Relaxed crystal structures

La2RuSiAs (P4/nmm), relaxed in r2SCAN:
{"group": "P4/nmm", "origin": 2, "cell": {"a": 4.292, "c": 13.85}, "sites": [["Ru", "2a", 0.75, 0.25, 0], ["Si", "2c", 0.25, 0.25, 0.0819], ["La", "2c", 0.25, 0.25, 0.8362], ["La", "2c", 0.25, 0.25, 0.3923], ["As", "2c", 0.25, 0.25, 0.6122]]}

Ac2RuSiAs (P4/nmm), relaxed in r2SCAN:
{"group": "P4/nmm", "origin": 2, "cell": {"a": 4.391, "c": 14.44}, "sites": [["Ru", "2a", 0.75, 0.25, 0], ["Si", "2c", 0.25, 0.25, 0.0762], ["Ac", "2c", 0.25, 0.25, 0.8372], ["Ac", "2c", 0.25, 0.25, 0.3926], ["As", "2c", 0.25, 0.25, 0.6126]]}

Ac2ScSiAs (P4/nmm), relaxed in r2SCAN:
{"group": "P4/nmm", "origin": 2, "cell": {"a": 4.495, "c": 15.158}, "sites": [["Sc", "2a", 0.75, 0.25, 0], ["Si", "2c", 0.25, 0.25, 0.1191], ["Ac", "2c", 0.25, 0.25, 0.8099], ["Ac", "2c", 0.25, 0.25, 0.3976], ["As", "2c", 0.25, 0.25, 0.605]]}

Ac2RhSiAs (P4/nmm), relaxed in r2SCAN:
{"group": "P4/nmm", "origin": 2, "cell": {"a": 4.369, "c": 14.52}, "sites": [["Rh", "2a", 0.75, 0.25, 0], ["Si", "2c", 0.25, 0.25, 0.0833], ["Ac", "2c", 0.25, 0.25, 0.8343], ["Ac", "2c", 0.25, 0.25, 0.3935], ["As", "2c", 0.25, 0.25, 0.613]]}

Ac2MgSiAs (P4/nmm), relaxed in r2SCAN:
{"group": "P4/nmm", "origin": 2, "cell": {"a": 4.514, "c": 14.56}, "sites": [["Mg", "2a", 0.75, 0.25, 0], ["Si", "2c", 0.25, 0.25, 0.1159], ["Ac", "2c", 0.25, 0.25, 0.8159], ["Ac", "2c", 0.25, 0.25, 0.3935], ["As", "2c", 0.25, 0.25, 0.6078]]}

Ac2OsSiAs (P4/nmm), relaxed in r2SCAN:
{"group": "P4/nmm", "origin": 2, "cell": {"a": 4.39, "c": 14.486}, "sites": [["Os", "2a", 0.75, 0.25, 0], ["Si", "2c", 0.25, 0.25, 0.0765], ["Ac", "2c", 0.25, 0.25, 0.8368], ["Ac", "2c", 0.25, 0.25, 0.3928], ["As", "2c", 0.25, 0.25, 0.612]]}

Ac2OsSiAs (P4/nmm), relaxed in r2SCAN:
{"group": "P4/nmm", "origin": 2, "cell": {"a": 4.396, "c": 28.483}, "sites": [["Os", "4f", 0.75, 0.25, 0.1307], ["Si", "2c", 0.25, 0.25, 0.9084], ["Si", "2c", 0.25, 0.25, 0.17], ["Ac", "2c", 0.25, 0.25, 0.0485], ["Ac", "2c", 0.25, 0.25, 0.7864], ["Ac", "2c", 0.25, 0.25, 0.3326], ["Ac", "2c", 0.25, 0.25, 0.5562], ["As", "2c", 0.25, 0.25, 0.6726], ["As", "2c", 0.25, 0.25, 0.4424]]}

La2OsSiAs (P4/nmm), relaxed in r2SCAN:
{"group": "P4/nmm", "origin": 2, "cell": {"a": 4.301, "c": 27.259}, "sites": [["Os", "4f", 0.75, 0.25, 0.1296], ["Si", "2c", 0.25, 0.25, 0.9127], ["Si", "2c", 0.25, 0.25, 0.1722], ["La", "2c", 0.25, 0.25, 0.0472], ["La", "2c", 0.25, 0.25, 0.7866], ["La", "2c", 0.25, 0.25, 0.3321], ["La", "2c", 0.25, 0.25, 0.5564], ["As", "2c", 0.25, 0.25, 0.6723], ["As", "2c", 0.25, 0.25, 0.4424]]}

La2OsSiAs (C2/m), relaxed in r2SCAN:
{"group": "C2/m", "cell": {"a": 11.472, "b": 4.257, "c": 11.289, "beta": 121.69}, "sites": [["La", "4i", -0.0147, 0, 0.3385], ["La", "4i", 0.1672, 0, 0.1122], ["Os", "4i", 0.2799, 0, 0.6167], ["Si", "4i", 0.3258, 0, 0.4299], ["As", "4i", 0.4763, 0, 0.1462]]}

La2OsSiAs (P4/nmm), relaxed in r2SCAN:
{"group": "P4/nmm", "origin": 2, "cell": {"a": 4.295, "c": 13.894}, "sites": [["Os", "2a", 0.75, 0.25, 0], ["Si", "2c", 0.25, 0.25, 0.0826], ["La", "2c", 0.25, 0.25, 0.8357], ["La", "2c", 0.25, 0.25, 0.3925], ["As", "2c", 0.25, 0.25, 0.6116]]}
